Relaxed structures from a DFT study of Sn on Ga's site at the threading screw (c-type) dislocation in GaN (P63mc)

They can include metastable forms and reference structures, such as a clean host or a free molecule. Learned potentials proposed many of the starting structures, and made any amorphous part.

The defect in the dipole's cell (Ga335N336Sn, net moment 1 μB), relaxed in r2SCAN:
672
Lattice="17.5781 -19.2567 2.5678 20.6375 19.2567 -2.5087 0 0 10.3674" pbc="T T T"
N 15.382 13.291 -1.394
N 16.968 10.53 -1.341
N 23.312 10.566 -1.304
N 24.896 13.331 -1.294
N 20.14 10.551 -1.244
N 18.548 13.31 -1.192
N 21.722 13.324 -1.163
N 20.118 16.082 -0.951
N 23.293 16.093 -0.993
Ga 13.749 8.691 -0.919
Ga 26.519 8.736 -0.886
Ga 15.348 11.442 -0.801
Ga 15.343 5.946 -0.66
Ga 24.912 6.001 -0.672
Ga 16.941 8.698 -0.684
Ga 23.326 8.733 -0.666
Ga 24.925 11.48 -0.733
Ga 20.134 8.717 -0.598
Ga 18.537 11.456 -0.62
Ga 21.731 11.471 -0.598
Ga 16.938 14.202 -0.575
Ga 18.539 5.962 -0.508
Ga 21.728 5.981 -0.509
Ga 20.129 14.211 -0.462
Ga 23.322 14.223 -0.511
N 4.252 3.241 -0.254
Ga 16.95 3.211 -0.327
Ga 20.137 3.226 -0.275
Ga 23.312 3.25 -0.337
Ga 18.521 16.954 -0.243
Ga 21.706 16.964 -0.227
Ga 12.197 0.46 0.019
Ga 15.382 0.466 -0.008
Ga 18.562 0.47 0.006
Ga 21.724 0.485 0.019
Ga 24.846 0.519 -0.001
N 32.833 3.235 0.002
N 7.496 3.229 0.056
N 9.264 0.387 0.232
Ga 2.637 2.288 0.229
Ga 23.373 -2.267 0.389
Ga 5.83 2.285 0.35
Ga 34.472 2.268 0.382
N 28.234 -3.183 0.48
Ga 13.824 -2.284 0.48
N 9.053 5.947 0.499
N 31.232 5.971 0.479
Ga 26.552 -2.248 0.631
Ga 31.282 2.312 0.683
N 29.581 3.218 0.659
N 10.619 8.7 0.693
N 29.656 8.734 0.737
Ga 24.975 -5.023 0.786
N 8.947 -3.145 0.774
N 10.739 3.212 0.804
N 7.43 -5.923 0.917
Ga 12.243 -5.022 0.906
Ga 10.634 -2.243 0.936
Ga 9.051 2.382 0.869
Ga 7.394 5.029 0.87
Ga 32.883 5.039 0.852
N 28.06 5.972 0.935
N 12.221 5.941 0.969
N 13.792 8.692 1.037
Ga 10.651 -7.767 1.14
Ga 26.564 -7.793 1.08
N 31.377 -3.183 1.148
Ga 8.985 7.774 1.148
N 26.483 8.736 1.069
Ga 28.144 -5.019 1.188
N 15.391 11.435 1.151
N 24.898 11.498 1.222
N 5.814 -3.163 1.313
Ga 29.71 5.038 1.321
N 15.371 5.917 1.297
N 24.899 5.959 1.283
N 16.964 8.684 1.269
N 23.311 8.723 1.288
N 18.553 11.461 1.333
Ga 29.738 -7.802 1.444
Ga 9.063 -4.983 1.361
N 13.8 3.135 1.436
N 26.492 3.179 1.353
Ga 10.582 5.02 1.388
N 18.55 5.931 1.446
N 21.727 5.948 1.445
N 20.137 8.706 1.355
N 21.725 11.48 1.355
N 16.978 14.22 1.378
N 23.309 14.253 1.443
Ga 7.478 -7.767 1.497
N 34.522 -3.176 1.513
Ga 12.163 7.781 1.534
Ga 28.114 7.812 1.548
N 20.138 14.235 1.491
Ga 29.729 -2.249 1.571
N 16.97 3.164 1.63
N 23.327 3.185 1.619
Ga 13.757 10.529 1.644
Ga 31.329 -5.057 1.685
N 7.163 -0.371 1.661
N 28.232 0.367 1.747
N 20.15 3.179 1.681
Ga 26.522 10.57 1.716
N 18.549 16.992 1.71
N 21.714 17.002 1.727
Ga 5.877 -5.029 1.782
N 4.166 -0.39 1.803
Ga 26.526 5.068 1.826
Ga 15.347 7.778 1.838
Ga 15.374 13.248 1.837
Ga 7.397 -2.253 1.886
N 1.026 -0.41 1.851
N 32.884 -0.386 1.863
N 36.073 -0.414 1.918
N 15.412 0.393 1.947
Ga 28.134 2.326 1.883
Ga 13.75 5.024 1.866
Ga 24.928 7.817 1.85
Ga 16.953 10.521 1.89
Ga 23.333 10.562 1.926
Ga 24.929 13.32 1.935
N 29.514 -0.279 2.018
N 12.25 0.287 1.974
N 18.586 0.417 1.962
N 21.77 0.425 1.976
N 24.97 0.414 1.961
Ga 18.544 7.788 1.996
Ga 21.737 7.806 2.002
Ga 20.141 10.545 1.986
Ga 18.546 13.283 2.038
Ga 12.229 2.217 2.052
Ga 16.948 5.039 2.097
Ga 23.334 5.063 2.088
Ga 21.735 13.302 2.066
N 18.616 -16.021 2.247
Ga 4.25 -2.279 2.185
Ga 32.911 -2.304 2.151
N 2.623 2.351 2.185
Ga 20.143 5.051 2.164
Ga 23.324 16.057 2.234
N 15.407 -16.026 2.302
N 17.016 -2.337 2.278
N 20.207 -2.327 2.263
N 23.41 -2.323 2.347
Ga 8.806 0.343 2.307
Ga 15.379 2.286 2.316
Ga 24.932 2.318 2.291
N 34.452 2.343 2.341
N 5.806 2.379 2.3
Ga 20.131 16.04 2.278
N 13.837 -2.362 2.432
Ga 18.56 2.299 2.398
Ga 21.745 2.31 2.4
N 17.006 -13.287 2.5
N 20.215 -13.284 2.508
N 18.614 -5.071 2.484
N 21.812 -5.064 2.535
N 18.611 -10.548 2.604
N 17.013 -7.811 2.629
N 20.214 -7.807 2.616
N 15.419 -5.08 2.583
N 26.643 -2.341 2.606
Ga 2.604 0.462 2.586
Ga 5.718 0.473 2.582
N 13.8 -13.281 2.652
N 23.427 -13.291 2.689
N 15.407 -10.548 2.682
N 21.817 -10.547 2.682
N 25.009 -5.053 2.741
Ga 17.002 -0.454 2.7
Ga 20.177 -0.446 2.705
Ga 23.361 -0.433 2.736
Ga 34.493 0.443 2.684
Ga 31.383 0.547 2.685
Ga 37.662 0.453 2.664
N 31.247 2.425 2.652
Ga 17.023 -16.973 2.799
N 13.814 -7.814 2.794
N 23.414 -7.802 2.755
Ga 13.844 -0.461 2.752
Ga 26.558 -0.432 2.772
N 8.965 2.269 2.825
N 7.423 5.058 2.823
N 32.852 5.087 2.806
N 25.016 -10.554 2.915
N 12.202 -10.534 2.91
N 12.232 -5.09 2.858
N 10.679 -2.422 2.896
N 26.601 -7.803 3.036
Ga 18.613 -3.202 2.978
Ga 21.798 -3.192 3.017
Ga 4.205 3.212 2.973
Ga 15.423 -14.224 3.123
Ga 18.611 -14.221 3.057
Ga 21.795 -14.221 3.144
N 10.61 -7.769 3.097
N 28.199 -5.068 3.147
Ga 15.443 -3.211 3.066
Ga 10.717 -0.536 3.105
N 9.031 7.764 3.106
Ga 17.018 -11.47 3.235
Ga 20.203 -11.466 3.238
Ga 17.027 -5.961 3.203
Ga 20.207 -5.953 3.182
Ga 24.993 -3.173 3.194
Ga 32.892 3.209 3.229
Ga 15.432 -8.717 3.341
Ga 18.614 -8.713 3.255
Ga 21.796 -8.709 3.322
Ga 23.387 -5.946 3.312
N 9.01 -4.99 3.322
Ga 7.378 3.177 3.268
N 10.627 4.969 3.35
N 29.63 5.043 3.28
Ga 13.832 -11.462 3.387
Ga 23.384 -11.471 3.4
N 29.785 -7.805 3.4
Ga 13.853 -5.973 3.382
Ga 12.302 -3.24 3.363
Ga 24.973 -8.717 3.537
N 7.433 -7.752 3.454
N 29.922 -2.486 3.493
N 12.204 7.749 3.492
N 28.066 7.803 3.504
Ga 12.24 -8.701 3.569
Ga 26.553 -5.96 3.606
N 31.416 -5.095 3.632
N 13.792 10.523 3.6
Ga 10.652 -11.46 3.683
Ga 10.655 -5.932 3.725
N 5.844 -4.979 3.74
Ga 28.182 -3.244 3.719
Ga 8.979 5.921 3.724
Ga 31.293 5.952 3.704
N 26.487 10.568 3.671
N 7.429 -2.171 3.845
N 27.954 2.256 3.825
N 13.796 4.983 3.824
N 26.46 5.046 3.779
N 15.378 7.76 3.793
N 24.895 7.806 3.804
N 16.968 10.531 3.843
N 15.382 13.295 3.789
Ga 9.064 -8.691 3.901
Ga 28.149 -8.721 3.868
Ga 29.63 3.228 3.902
N 18.554 7.777 3.949
Ga 10.572 8.692 3.921
N 20.14 10.551 3.939
N 23.313 10.564 3.88
N 24.896 13.33 3.89
Ga 29.749 -5.979 4.032
Ga 9.08 -3.165 3.978
N 12.242 2.175 3.996
Ga 10.565 3.134 3.997
N 23.304 5.04 4.041
N 21.725 7.795 3.954
Ga 29.703 8.725 3.964
N 18.548 13.309 3.992
N 21.723 13.323 4.021
Ga 7.478 -5.928 4.145
N 32.991 -2.278 4.096
N 4.255 -2.232 4.141
Ga 29.738 -0.697 4.13
N 16.967 5.01 4.051
N 20.139 5.026 4.117
N 24.869 2.283 4.241
Ga 12.153 5.927 4.197
Ga 28.104 5.983 4.166
N 20.119 16.082 4.233
N 23.294 16.093 4.19
N 15.383 2.245 4.27
Ga 13.75 8.692 4.265
Ga 26.52 8.734 4.298
Ga 31.398 -3.314 4.394
N 18.557 2.264 4.352
N 21.725 2.275 4.353
Ga 15.348 11.445 4.381
Ga 5.897 -3.175 4.538
N 2.647 0.502 4.539
N 5.85 0.535 4.514
Ga 15.343 5.946 4.524
Ga 24.917 5.993 4.511
Ga 16.941 8.698 4.499
Ga 23.327 8.73 4.518
Ga 24.925 11.479 4.451
N 31.312 0.389 4.634
N 34.5 0.482 4.637
N 37.676 0.492 4.618
Ga 26.495 3.262 4.581
Ga 20.135 8.716 4.586
Ga 18.537 11.456 4.563
Ga 21.731 11.47 4.585
Ga 16.938 14.202 4.608
Ga 34.53 -3.238 4.742
N 13.777 -0.51 4.707
N 16.977 -0.492 4.654
N 20.157 -0.484 4.659
N 23.313 -0.479 4.688
N 26.401 -0.478 4.728
Ga 13.742 3.197 4.659
Ga 18.539 5.962 4.675
Ga 21.729 5.98 4.674
Ga 20.129 14.211 4.721
Ga 23.322 14.222 4.672
N 17.011 -16.917 4.756
Ga 23.317 3.247 4.846
N 18.6 -3.227 4.933
Ga 7.507 -0.404 4.899
Ga 28.009 0.511 4.935
N 4.251 3.24 4.93
Ga 16.95 3.211 4.857
Ga 20.139 3.225 4.909
Ga 18.522 16.954 4.939
N 18.607 -14.174 5.011
N 15.394 -3.232 5.022
N 21.804 -3.224 4.973
Ga 4.26 -0.45 5.037
Ga 21.707 16.964 4.956
N 15.408 -14.179 5.079
N 21.803 -14.167 5.098
N 20.213 -5.965 5.136
Ga 1.06 -0.462 5.079
Ga 32.906 -0.513 5.068
Ga 36.092 -0.476 5.142
N 10.465 -0.407 5.085
N 17.008 -11.441 5.189
N 20.21 -11.438 5.191
N 18.611 -8.703 5.208
N 17.007 -5.967 5.157
N 25.015 -3.221 5.155
Ga 12.197 0.46 5.202
Ga 15.383 0.466 5.175
Ga 18.564 0.47 5.19
Ga 21.732 0.484 5.201
Ga 24.872 0.519 5.182
N 7.496 3.228 5.239
N 32.825 3.224 5.186
N 13.807 -11.438 5.341
N 15.406 -8.702 5.294
N 21.815 -8.705 5.276
N 13.797 -5.962 5.339
N 23.419 -5.966 5.268
N 12.167 -3.206 5.326
N 23.411 -11.451 5.354
N 9.264 0.387 5.415
Ga 2.636 2.288 5.412
Ga 15.425 -16.058 5.529
Ga 18.606 -16.049 5.476
N 12.2 -8.698 5.526
N 25.015 -8.721 5.493
Ga 17.006 -2.285 5.507
Ga 20.192 -2.28 5.491
Ga 5.829 2.285 5.534
N 10.608 -11.458 5.639
N 26.616 -5.964 5.564
Ga 23.377 -2.266 5.57
Ga 34.467 2.263 5.566
Ga 17.015 -13.301 5.729
Ga 20.196 -13.296 5.737
N 10.591 -5.933 5.684
Ga 18.61 -5.035 5.714
N 28.242 -3.181 5.676
Ga 13.825 -2.284 5.664
N 9.052 5.946 5.683
N 31.231 5.97 5.662
Ga 18.609 -10.544 5.834
N 28.198 -8.732 5.825
Ga 20.204 -7.789 5.846
Ga 15.426 -5.038 5.813
Ga 21.796 -5.031 5.764
Ga 26.555 -2.246 5.807
Ga 31.264 2.276 5.83
N 29.576 3.221 5.845
Ga 13.838 -13.295 5.88
Ga 23.378 -13.304 5.915
Ga 15.427 -10.544 5.913
Ga 21.794 -10.545 5.911
N 9.02 -8.696 5.857
Ga 17.02 -7.79 5.859
N 10.619 8.697 5.877
N 29.656 8.734 5.92
Ga 13.834 -7.789 6.024
Ga 23.389 -7.79 5.984
N 29.792 -5.962 5.989
Ga 24.976 -5.024 5.97
N 8.948 -3.145 5.957
N 10.739 3.211 5.988
Ga 32.878 5.03 6.035
Ga 24.978 -10.559 6.142
Ga 12.24 -10.541 6.137
N 7.43 -5.923 6.101
Ga 12.243 -5.022 6.09
Ga 10.634 -2.243 6.12
Ga 9.051 2.382 6.053
Ga 7.394 5.028 6.054
N 28.061 5.972 6.12
N 12.221 5.94 6.153
N 13.792 8.689 6.22
Ga 10.651 -7.767 6.324
Ga 26.565 -7.794 6.263
N 31.378 -3.172 6.326
Ga 8.984 7.772 6.331
N 26.483 8.736 6.253
N 15.394 11.428 6.334
Ga 28.146 -5.022 6.366
N 24.898 11.498 6.406
Ga 9.063 -4.983 6.545
N 5.814 -3.163 6.497
N 26.489 3.178 6.537
Ga 29.711 5.036 6.505
N 15.371 5.916 6.481
N 24.899 5.959 6.466
N 16.965 8.681 6.453
N 20.137 8.705 6.539
N 23.311 8.723 6.471
N 18.554 11.461 6.517
N 21.725 11.48 6.539
Ga 29.739 -7.801 6.627
N 13.8 3.134 6.62
Ga 10.582 5.019 6.572
N 18.55 5.93 6.63
N 21.727 5.948 6.628
N 16.977 14.219 6.562
N 23.309 14.253 6.627
Ga 7.478 -7.767 6.681
N 34.523 -3.177 6.7
Ga 29.725 -2.23 6.703
Ga 12.163 7.779 6.718
Ga 28.114 7.812 6.731
N 20.139 14.235 6.674
N 7.163 -0.371 6.844
N 16.97 3.163 6.814
N 23.327 3.185 6.803
Ga 13.758 10.525 6.828
Ga 31.329 -5.047 6.862
N 28.233 0.363 6.925
N 20.15 3.178 6.864
Ga 26.522 10.57 6.899
N 18.549 16.992 6.893
N 21.715 17.002 6.91
Ga 5.877 -5.03 6.966
N 1.028 -0.41 7.034
N 4.166 -0.391 6.986
N 32.901 -0.387 7.039
Ga 28.13 2.312 7.027
Ga 13.75 5.023 7.05
Ga 26.527 5.066 7.003
Ga 15.347 7.776 7.021
Ga 24.929 7.816 7.033
Ga 15.38 13.236 7.022
Ga 7.397 -2.253 7.07
N 36.077 -0.414 7.1
N 15.412 0.393 7.131
N 18.585 0.417 7.145
N 24.963 0.417 7.146
Ga 16.955 10.518 7.074
Ga 23.334 10.562 7.109
Ga 24.929 13.32 7.118
N 12.25 0.287 7.158
N 21.768 0.425 7.158
Ga 12.229 2.216 7.235
Ga 18.545 7.787 7.18
Ga 21.737 7.806 7.185
Ga 20.141 10.545 7.17
Ga 18.547 13.282 7.222
Ga 32.91 -2.302 7.329
N 29.521 -0.298 7.254
Ga 16.948 5.039 7.28
Ga 20.143 5.051 7.347
Ga 23.334 5.063 7.271
Ga 21.735 13.302 7.25
N 18.614 -16.022 7.431
Ga 4.25 -2.279 7.369
N 20.207 -2.327 7.447
N 2.623 2.351 7.368
Ga 23.324 16.057 7.418
N 15.403 -16.028 7.487
N 17.016 -2.338 7.462
N 23.409 -2.324 7.53
Ga 8.806 0.342 7.491
Ga 15.378 2.286 7.5
Ga 24.932 2.32 7.473
N 34.452 2.343 7.526
N 5.806 2.379 7.483
Ga 20.132 16.04 7.461
N 13.837 -2.362 7.616
Ga 18.56 2.299 7.581
Ga 21.745 2.31 7.582
N 17.005 -13.288 7.684
N 20.214 -13.284 7.691
N 18.614 -5.071 7.668
N 21.811 -5.065 7.718
N 13.796 -13.285 7.836
N 18.61 -10.548 7.788
N 17.012 -7.812 7.812
N 20.213 -7.808 7.799
N 15.419 -5.08 7.766
N 26.641 -2.344 7.79
Ga 2.605 0.462 7.77
Ga 5.719 0.473 7.765
Ga 37.665 0.453 7.847
Ga 31.416 0.56 7.829
N 31.243 2.431 7.815
N 23.426 -13.292 7.872
N 15.406 -10.55 7.866
N 21.816 -10.547 7.866
N 23.413 -7.804 7.939
N 25.007 -5.055 7.926
Ga 13.844 -0.461 7.935
Ga 17.002 -0.454 7.883
Ga 20.176 -0.446 7.888
Ga 23.357 -0.434 7.916
Ga 26.551 -0.429 7.929
Ga 34.502 0.443 7.867
Ga 17.021 -16.974 7.982
N 13.814 -7.814 7.977
N 12.232 -5.09 8.042
N 8.965 2.269 8.009
N 7.422 5.058 8.007
N 32.852 5.087 7.989
N 25.015 -10.557 8.098
N 12.201 -10.535 8.093
N 10.679 -2.422 8.079
Ga 18.61 -14.221 8.241
N 26.598 -7.812 8.218
Ga 15.443 -3.211 8.25
Ga 18.613 -3.203 8.162
Ga 21.797 -3.193 8.2
Ga 4.205 3.212 8.157
Ga 15.421 -14.225 8.307
Ga 21.794 -14.222 8.328
N 10.61 -7.769 8.281
N 28.193 -5.099 8.324
Ga 10.717 -0.536 8.289
N 9.031 7.763 8.289
Ga 17.018 -11.471 8.419
Ga 20.202 -11.467 8.421
Ga 18.613 -8.713 8.439
Ga 17.027 -5.961 8.387
Ga 20.206 -5.954 8.366
Ga 24.989 -3.174 8.377
Ga 32.887 3.21 8.408
Ga 15.431 -8.718 8.524
Ga 21.795 -8.71 8.506
Ga 23.385 -5.947 8.495
N 9.01 -4.99 8.505
Ga 12.302 -3.24 8.546
Ga 7.378 3.177 8.452
N 10.627 4.968 8.533
N 29.63 5.046 8.465
Ga 13.831 -11.465 8.57
Ga 23.383 -11.473 8.584
N 7.433 -7.752 8.638
N 29.785 -7.813 8.584
Ga 13.853 -5.973 8.566
N 29.923 -2.575 8.639
Ga 24.97 -8.722 8.721
N 12.204 7.748 8.676
N 28.067 7.806 8.687
Ga 12.24 -8.702 8.753
Ga 26.544 -5.973 8.791
N 31.422 -5.115 8.811
N 13.791 10.523 8.784
Ga 10.652 -11.461 8.866
Ga 10.655 -5.932 8.909
N 5.845 -4.979 8.924
Ga 28.156 -3.287 8.885
Ga 8.979 5.921 8.908
Ga 31.293 5.954 8.888
N 26.487 10.57 8.854
N 7.429 -2.171 9.029
N 27.939 2.287 8.992
N 13.796 4.983 9.007
N 26.456 5.061 8.959
N 15.377 7.76 8.977
N 24.893 7.811 8.987
Ga 9.064 -8.691 9.085
Ga 28.148 -8.725 9.051
Ga 29.636 3.23 9.078
N 18.554 7.777 9.133
N 21.724 7.796 9.138
Ga 10.571 8.692 9.105
Ga 29.704 8.726 9.148
Ga 29.75 -5.989 9.216
Ga 9.08 -3.165 9.162
N 12.242 2.175 9.18
Ga 10.564 3.134 9.18
N 16.966 5.01 9.234
N 23.303 5.043 9.224
Ga 7.478 -5.928 9.328
N 32.982 -2.277 9.282
N 4.255 -2.232 9.324
N 20.138 5.027 9.3
Ga 28.105 5.987 9.348
N 24.866 2.288 9.426
Ga 12.153 5.927 9.38
Sn 29.697 -0.708 9.456
N 15.382 2.245 9.454
N 18.556 2.264 9.535
N 21.722 2.275 9.536
Ga 31.415 -3.353 9.586
Ga 5.897 -3.175 9.722
N 2.648 0.502 9.722
N 5.851 0.535 9.698
N 16.975 -0.492 9.838
N 20.153 -0.484 9.842
N 31.388 0.455 9.802
N 34.514 0.485 9.821
N 37.681 0.493 9.801
Ga 13.741 3.197 9.842
Ga 26.477 3.294 9.764
N 17.011 -16.917 9.939
Ga 34.531 -3.238 9.924
N 13.776 -0.51 9.891
N 23.3 -0.483 9.869
N 26.38 -0.473 9.891
N 18.599 -3.228 10.117
Ga 7.507 -0.404 10.083
N 18.607 -14.174 10.195
N 15.393 -3.233 10.206
N 21.802 -3.225 10.157
Ga 4.261 -0.45 10.22
Ga 27.843 0.676 10.163
N 15.408 -14.178 10.262
N 21.803 -14.167 10.281
N 17.006 -5.967 10.34
N 20.212 -5.965 10.32
N 25.013 -3.217 10.338
Ga 1.063 -0.462 10.263
Ga 32.938 -0.513 10.268
Ga 36.102 -0.477 10.329
N 10.465 -0.407 10.269
N 17.008 -11.441 10.372
N 20.21 -11.438 10.374
N 18.611 -8.703 10.392
N 23.411 -11.451 10.538
N 13.807 -11.437 10.525
N 15.406 -8.702 10.478
N 21.815 -8.705 10.46
N 13.797 -5.962 10.522
N 23.418 -5.965 10.452
N 12.167 -3.206 10.509
Ga 15.425 -16.057 10.713
Ga 18.607 -16.049 10.659
N 12.2 -8.698 10.709
N 25.014 -8.722 10.677
N 26.614 -5.965 10.75
Ga 17.005 -2.285 10.691
Ga 20.19 -2.28 10.675
N 10.608 -11.457 10.823
Ga 17.016 -13.301 10.913
Ga 20.196 -13.296 10.921
N 10.591 -5.932 10.868
Ga 18.61 -5.036 10.898
Ga 21.795 -5.032 10.948
Ga 18.609 -10.544 11.018
N 9.02 -8.695 11.041
N 28.196 -8.733 11.009
Ga 17.02 -7.79 11.043
Ga 20.204 -7.789 11.03
Ga 15.426 -5.038 10.997
Ga 13.838 -13.295 11.063
Ga 23.378 -13.304 11.099
Ga 15.427 -10.544 11.096
Ga 21.794 -10.545 11.095
Ga 13.834 -7.789 11.208
Ga 23.389 -7.79 11.168
N 29.789 -5.962 11.173
Ga 24.977 -10.559 11.326
Ga 12.241 -10.54 11.32
